Relaxed surfaces of Sc2GeS (R-3m)

Miller indices refer to the conventional cell with roughly a = 3.8 Å, c = 19.0 Å. A slab's termination, or an adsorbate's site, needn't be the most stable one. Unless it was free, the lattice is the bulk crystal's, which may come from another functional.

A (10-14) slab (4 Ge, 4 S and 8 Sc atoms), relaxed in RPBE:
16
Lattice="3.8151 0 0 0 7.7628 0 0 0 23.0694" pbc="T T F"
Ge 1.908 2.056 7.209
S 1.908 5.989 7.436
Sc 0 0.131 7.613
Sc 0 4.042 7.566
Sc 1.908 2.072 10.129
Sc 1.908 5.942 10.144
S 0 0.127 10.207
Ge 0 4.001 10.209
Sc 0 0.066 12.94
S 1.908 2.011 12.862
Sc 0 3.959 12.925
Ge 1.908 5.9 12.86
Sc 1.908 2.007 15.456
Sc 1.908 5.858 15.503
S 0 3.911 15.634
Ge 0 0.082 15.861

A (10-14) slab with H added as an adsorbate (8 Ge, 1 H, 8 S and 16 Sc atoms), relaxed in RPBE with the first 16 atoms held:
33
Lattice="7.6303 0 0 0 7.7628 0 0 0 23.0694" pbc="T T F"
Ge 1.908 2.056 5.959
Ge 5.723 2.056 5.959
S 1.908 5.989 6.186
S 5.723 5.989 6.186
Sc 0 4.042 6.316
Sc 3.815 4.042 6.316
Sc 0 0.131 6.363
Sc 3.815 0.131 6.363
Sc 1.908 2.072 8.879
Sc 5.723 2.072 8.879
Sc 1.908 5.942 8.894
Sc 5.723 5.942 8.894
S 0 0.127 8.957
S 3.815 0.127 8.957
Ge 0 4.001 8.959
Ge 3.815 4.001 8.959
Sc 3.807 0.065 11.649
S 1.914 2.005 11.617
S 5.723 2.012 11.614
Ge 1.913 5.906 11.618
Ge 5.72 5.903 11.626
Sc 7.626 0.066 11.681
Sc 0.008 3.964 11.666
Sc 3.815 3.962 11.671
Sc 1.914 1.94 14.195
Sc 5.758 2.071 14.19
Sc 1.918 5.905 14.242
Sc 5.753 5.781 14.254
S 0.048 3.907 14.393
S 3.812 3.904 14.389
Ge 3.965 0.074 14.618
Ge 7.558 0.079 14.576
H 2.326 0.098 15.168

A (10-14) slab with H added as an adsorbate (8 Ge, 1 H, 8 S and 16 Sc atoms), relaxed in RPBE with the first 16 atoms held:
33
Lattice="7.6303 0 0 0 7.7628 0 0 0 23.0694" pbc="T T F"
Ge 1.908 2.056 5.959
Ge 5.723 2.056 5.959
S 1.908 5.989 6.186
S 5.723 5.989 6.186
Sc 0 4.042 6.316
Sc 3.815 4.042 6.316
Sc 0 0.131 6.363
Sc 3.815 0.131 6.363
Sc 1.908 2.072 8.879
Sc 5.723 2.072 8.879
Sc 1.908 5.942 8.894
Sc 5.723 5.942 8.894
S 0 0.127 8.957
S 3.815 0.127 8.957
Ge 0 4.001 8.959
Ge 3.815 4.001 8.959
Sc 7.629 0.087 11.639
S 1.913 1.997 11.613
S 5.718 1.997 11.614
Ge 1.894 5.902 11.627
Ge 5.735 5.901 11.626
Sc 3.815 0.045 11.678
Sc 0 3.952 11.677
Sc 3.814 3.956 11.657
Sc 1.916 1.942 14.188
Sc 5.72 1.939 14.19
Sc 1.978 5.783 14.25
Sc 5.652 5.782 14.248
S 3.815 3.833 14.386
S 0 3.88 14.375
Ge 0 7.681 14.519
Ge 3.815 0.039 14.629
H 7.605 1.248 15.486
